Relaxed structures: P4/nmm Bi2OS2(001) on F-43m GaAs(110)

3 cells of Bi2OS2(001) on 2 of GaAs(110), with [100] along [1-10]; the film is strained by +1.1% and −4.7% in the plane and +1.6% along its normal. The learned potential PET-MAD placed the film on the substrate, for up to three pairs of terminations. DFT then relaxed up to 6 Å on each side of the interface, with the rest of the substrate held and the rest of the film rigid, and the same atoms of each slab alone.

The interface (24 As, 24 Bi, 24 Ga, 12 O and 24 S atoms), relaxed in r2SCAN+rVV10:
108
Lattice="3.9949 0 0 0 11.2994 0 0 0 64" pbc="T T F"
As 3.987 1.229 6.869
As 3.987 6.878 6.869
Ga 1.99 2.421 7.538
Ga 1.99 8.071 7.538
Ga 3.994 0.015 9.023
Ga 3.994 5.665 9.023
As 1.995 4.246 9.123
As 1.995 9.896 9.123
As 3.994 1.387 11.088
Ga 1.997 2.811 11.12
As 3.994 7.037 11.088
Ga 1.997 8.46 11.12
Ga 0 0 13.102
As 1.998 4.237 13.102
Ga 0 5.65 13.102
As 1.998 9.887 13.102
As 0 1.412 15.099
Ga 1.998 2.825 15.099
As 0 7.062 15.099
Ga 1.998 8.475 15.099
Ga 0 0 17.097
As 1.998 4.237 17.097
Ga 0 5.65 17.097
As 1.998 9.887 17.097
As 0 1.412 19.094
Ga 1.998 2.825 19.094
As 0 7.062 19.094
Ga 1.998 8.475 19.094
Ga 0 0 21.092
As 1.998 4.237 21.092
Ga 0 5.65 21.092
As 1.998 9.887 21.092
As 0 1.412 23.089
Ga 1.998 2.825 23.089
As 0 7.062 23.089
Ga 1.998 8.475 23.089
Ga 0.002 5.606 25.042
Ga 0.001 0.036 25.128
As 1.999 4.2 25.105
As 1.999 9.913 25.07
As 0.003 7.08 26.989
Ga 2 8.484 27.044
As 0.002 1.416 27.189
Ga 1.999 2.833 27.163
Ga 0.003 5.355 28.644
Ga 0.003 11.028 28.997
As 2 9.671 29.115
As 2 4.154 29.284
S 0.003 0.356 31.389
S 0.003 7.781 31.764
Bi 1.999 2.218 32.167
Bi 1.999 9.623 32.203
Bi 1.998 5.899 32.361
S 0.002 4.046 32.569
S 1.999 1.963 34.678
S 1.999 9.601 34.744
S 1.999 5.905 34.844
Bi 0.002 0.186 36.15
Bi 0.002 3.952 36.15
Bi 0.002 7.719 36.15
O 1.999 0.187 37.399
O 1.999 3.953 37.399
O 1.999 7.72 37.399
O 0.001 2.07 37.463
O 0.001 5.837 37.463
O 0.001 9.603 37.463
Bi 2 2.069 38.712
Bi 2 5.836 38.712
Bi 2 9.602 38.712
S 0.001 0.186 40.097
S 0.001 3.952 40.097
S 0.001 7.719 40.097
Bi 0.002 0.186 42.609
Bi 0.002 3.953 42.609
Bi 0.002 7.719 42.609
S 2.002 2.069 43.041
S 2.002 5.835 43.041
S 2.002 9.602 43.041
S 0.004 0.185 45.968
S 0.004 3.951 45.968
S 0.004 7.718 45.968
Bi 2 2.069 46.399
Bi 2 5.835 46.399
Bi 2 9.602 46.399
S 1.999 2.07 48.912
S 1.999 5.836 48.912
S 1.999 9.602 48.912
Bi 0.002 0.186 50.298
Bi 0.002 3.952 50.298
Bi 0.002 7.719 50.298
O 1.999 0.187 51.547
O 1.999 3.953 51.547
O 1.999 7.72 51.547
O 0.001 2.07 51.611
O 0.001 5.837 51.611
O 0.001 9.603 51.611
Bi 2 2.069 52.86
Bi 2 5.836 52.86
Bi 2 9.602 52.86
S 0.002 0.188 54.228
S 0.002 3.954 54.228
S 0.002 7.721 54.228
Bi 3.991 0.191 56.725
Bi 3.991 3.958 56.725
Bi 3.991 7.724 56.725
S 2.007 2.074 57.152
S 2.007 5.841 57.152
S 2.007 9.607 57.152

The strained slab of P4/nmm Bi2OS2(001) alone (24 Bi, 12 O and 24 S atoms), relaxed in r2SCAN+rVV10:
60
Lattice="3.9949 0 0 0 11.2994 0 0 0 38.4" pbc="T T F"
S 0.031 0.189 6.536
S 0.031 3.956 6.538
S 0.031 7.723 6.538
Bi 1.998 2.072 6.98
Bi 1.998 5.839 6.981
Bi 1.998 9.605 6.981
S 2.001 2.07 9.471
S 2.001 5.837 9.472
S 2.001 9.604 9.472
Bi 0.005 0.185 10.847
Bi 0.005 3.951 10.847
Bi 0.005 7.718 10.847
O 2.002 0.186 12.096
O 2.002 3.952 12.096
O 2.002 7.719 12.096
O 0.005 2.069 12.159
O 0.005 5.836 12.159
O 0.005 9.602 12.159
Bi 2.003 2.068 13.409
Bi 2.003 5.835 13.409
Bi 2.003 9.601 13.409
S 0.004 0.185 14.794
S 0.004 3.951 14.794
S 0.004 7.718 14.794
Bi 0.005 0.185 17.306
Bi 0.005 3.952 17.306
Bi 0.005 7.718 17.306
S 2.006 2.068 17.738
S 2.006 5.835 17.738
S 2.006 9.601 17.738
S 0.007 0.184 20.665
S 0.007 3.951 20.665
S 0.007 7.717 20.665
Bi 2.003 2.068 21.096
Bi 2.003 5.834 21.096
Bi 2.003 9.601 21.096
S 2.002 2.069 23.609
S 2.002 5.835 23.609
S 2.002 9.602 23.609
Bi 0.005 0.185 24.995
Bi 0.005 3.951 24.995
Bi 0.005 7.718 24.995
O 2.002 0.186 26.244
O 2.002 3.952 26.244
O 2.002 7.719 26.244
O 0.005 2.069 26.308
O 0.005 5.836 26.308
O 0.005 9.602 26.308
Bi 2.003 2.068 27.556
Bi 2.003 5.835 27.556
Bi 2.003 9.601 27.556
S 0.005 0.187 28.925
S 0.005 3.953 28.925
S 0.005 7.72 28.925
Bi 3.994 0.191 31.422
Bi 3.994 3.957 31.422
Bi 3.994 7.723 31.422
S 2.011 2.073 31.849
S 2.011 5.84 31.849
S 2.011 9.606 31.849
